Relaxed surfaces of ZnPt3 (Pm-3m)

Miller indices refer to the conventional cell with roughly a = 3.9 Å. A slab's termination, or an adsorbate's site, needn't be the most stable one. Unless it was free, the lattice is the bulk crystal's, which may come from another functional.

A (111) slab (21 Pt and 7 Zn atoms), relaxed in r2SCAN:
28
Lattice="5.5083 0 0 2.7541 4.7703 0 0 0 27.7124" pbc="T T F"
Zn 0 0 7.121
Pt 4.145 2.393 7.146
Pt 6.872 2.393 7.146
Pt 5.508 4.755 7.146
Pt 1.375 0.794 9.391
Pt 4.134 0.794 9.391
Pt 2.754 3.183 9.391
Zn 5.508 3.18 9.358
Zn 2.754 1.59 11.627
Pt 5.508 1.59 11.615
Pt 4.131 3.975 11.615
Pt 6.885 3.975 11.615
Zn 0 0 13.856
Pt 2.754 0 13.856
Pt 1.377 2.385 13.856
Pt 4.131 2.385 13.856
Pt 1.377 0.795 16.098
Pt 4.131 0.795 16.098
Pt 2.754 3.18 16.098
Zn 5.508 3.18 16.086
Pt 5.508 1.587 18.321
Pt 4.129 3.977 18.321
Pt 6.888 3.977 18.321
Zn 2.754 1.59 18.354
Zn 0 0 20.591
Pt 2.754 0.016 20.566
Pt 1.39 2.377 20.566
Pt 4.118 2.377 20.566

A (221) slab (48 Pt and 16 Zn atoms), relaxed in r2SCAN:
64
Lattice="5.5083 0 0 0 16.5248 0 0 0 24.6065" pbc="T T F"
Pt 1.417 1.174 7.31
Pt 4.091 1.174 7.31
Zn 2.754 15.468 7.78
Zn 0 7.289 7.861
Pt 2.754 7.273 7.915
Pt 0 15.485 7.867
Pt 1.374 5.066 8.446
Pt 4.134 5.066 8.446
Pt 1.368 13.297 8.483
Pt 4.141 13.297 8.483
Zn 2.754 2.827 8.904
Pt 0 2.787 9.009
Zn 0 11.04 8.987
Pt 2.754 11.038 9.067
Pt 1.353 8.807 9.593
Pt 4.155 8.807 9.593
Pt 1.373 0.475 9.836
Pt 4.135 0.475 9.836
Pt 0 6.443 10.393
Zn 2.754 6.436 10.369
Zn 0 14.677 10.404
Pt 2.754 14.7 10.439
Pt 1.375 4.096 11.003
Pt 4.134 4.096 11.003
Pt 1.379 12.398 11.045
Pt 4.129 12.398 11.045
Pt 0 10.113 11.613
Zn 2.754 10.088 11.59
Pt 2.754 1.849 11.708
Zn 0 1.86 11.679
Pt 1.377 7.82 12.249
Pt 4.131 7.82 12.249
Pt 1.377 16.049 12.357
Pt 4.131 16.049 12.357
Zn 0 5.484 12.927
Pt 2.754 5.496 12.898
Pt 0 13.757 12.993
Zn 2.754 13.781 13.017
Pt 1.375 3.248 13.604
Pt 4.134 3.248 13.604
Pt 1.379 11.471 13.561
Pt 4.129 11.471 13.561
Pt 0 0.901 14.214
Zn 2.754 0.909 14.237
Zn 0 9.192 14.202
Pt 2.754 9.169 14.167
Pt 1.373 6.869 14.77
Pt 4.135 6.869 14.77
Pt 1.353 15.062 15.013
Pt 4.155 15.062 15.013
Pt 2.754 12.831 15.539
Pt 0 4.557 15.598
Zn 0 12.829 15.619
Zn 2.754 4.518 15.703
Pt 1.368 10.572 16.123
Pt 4.141 10.572 16.123
Pt 1.374 2.279 16.161
Pt 4.134 2.279 16.161
Zn 0 0.056 16.746
Pt 2.754 0.072 16.692
Pt 0 8.384 16.74
Zn 2.754 8.401 16.826
Pt 1.417 6.17 17.296
Pt 4.091 6.17 17.296

A (110) slab (36 Pt and 12 Zn atoms), relaxed in r2SCAN:
48
Lattice="5.5083 0 0 0 7.7898 0 0 0 30.7448" pbc="T T F"
Pt 1.341 5.842 7.348
Pt 4.167 5.842 7.348
Zn 0 0.043 8.47
Pt 2.754 0.035 8.52
Zn 0 3.852 8.47
Pt 2.754 3.86 8.52
Pt 1.361 1.947 9.73
Pt 4.147 1.947 9.73
Pt 1.383 5.842 9.984
Pt 4.125 5.842 9.984
Pt 0 0.023 11.244
Zn 2.754 0.047 11.24
Zn 2.754 3.848 11.24
Pt 0 3.872 11.244
Pt 1.375 1.947 12.593
Pt 4.133 1.947 12.593
Pt 1.371 5.842 12.654
Pt 4.137 5.842 12.654
Zn 0 0.008 14.004
Pt 2.754 0.009 13.99
Zn 0 3.887 14.004
Pt 2.754 3.886 13.99
Pt 1.375 1.947 15.364
Pt 4.133 1.947 15.364
Pt 1.379 5.842 15.38
Pt 4.129 5.842 15.38
Zn 2.754 3.903 16.74
Zn 2.754 7.782 16.74
Pt 0 3.904 16.755
Pt 0 7.781 16.755
Pt 1.383 1.947 18.091
Pt 4.125 1.947 18.091
Pt 1.379 5.842 18.152
Pt 4.129 5.842 18.152
Zn 0 3.942 19.505
Pt 2.754 3.918 19.501
Zn 0 7.743 19.505
Pt 2.754 7.767 19.501
Pt 1.371 1.947 20.761
Pt 4.137 1.947 20.761
Pt 1.393 5.842 21.015
Pt 4.115 5.842 21.015
Pt 0 3.93 22.225
Pt 0 7.755 22.225
Zn 2.754 3.938 22.275
Zn 2.754 7.747 22.275
Pt 1.413 1.947 23.396
Pt 4.095 1.947 23.396

A (211) slab (42 Pt and 14 Zn atoms), relaxed in r2SCAN:
56
Lattice="5.5083 0 0 0 13.4924 0 0 0 25.3507" pbc="T T F"
Zn 0 0.113 7.318
Pt 2.754 0.094 7.284
Pt 1.366 2.322 7.991
Pt 4.142 2.322 7.991
Pt 1.365 9.083 8.099
Pt 4.143 9.083 8.099
Zn 2.754 11.287 8.506
Zn 2.754 4.533 8.647
Pt 0 11.316 8.626
Pt 0 4.494 8.687
Pt 1.389 6.706 9.415
Pt 4.119 6.706 9.415
Pt 1.377 13.466 9.599
Pt 4.132 13.466 9.599
Zn 0 2.237 10.298
Zn 0 8.985 10.335
Pt 2.754 2.246 10.356
Pt 2.754 8.945 10.356
Pt 1.375 4.501 11.065
Pt 4.133 4.501 11.065
Pt 1.38 11.222 11.112
Pt 4.129 11.222 11.112
Zn 2.754 6.731 11.831
Pt 0 6.74 11.851
Pt 0 13.465 11.938
Zn 2.754 13.479 11.929
Pt 1.377 2.249 12.675
Pt 4.131 2.249 12.675
Pt 1.377 8.995 12.675
Pt 4.131 8.995 12.675
Zn 0 4.511 13.422
Pt 2.754 4.525 13.413
Zn 0 11.259 13.519
Pt 2.754 11.25 13.499
Pt 1.374 6.768 14.239
Pt 4.134 6.768 14.239
Pt 1.379 13.489 14.285
Pt 4.129 13.489 14.285
Pt 0 2.252 14.995
Pt 0 9.045 14.995
Zn 2.754 9.005 15.015
Zn 2.754 2.261 15.053
Pt 1.378 4.524 15.752
Pt 4.131 4.524 15.752
Pt 1.365 11.283 15.936
Pt 4.143 11.283 15.936
Pt 2.754 0.004 16.664
Pt 2.754 6.674 16.724
Zn 0 13.457 16.704
Zn 0 6.703 16.845
Pt 1.389 8.907 17.252
Pt 4.119 8.907 17.252
Pt 1.388 2.176 17.359
Pt 4.12 2.176 17.359
Zn 2.754 4.385 18.033
Pt 0 4.403 18.067
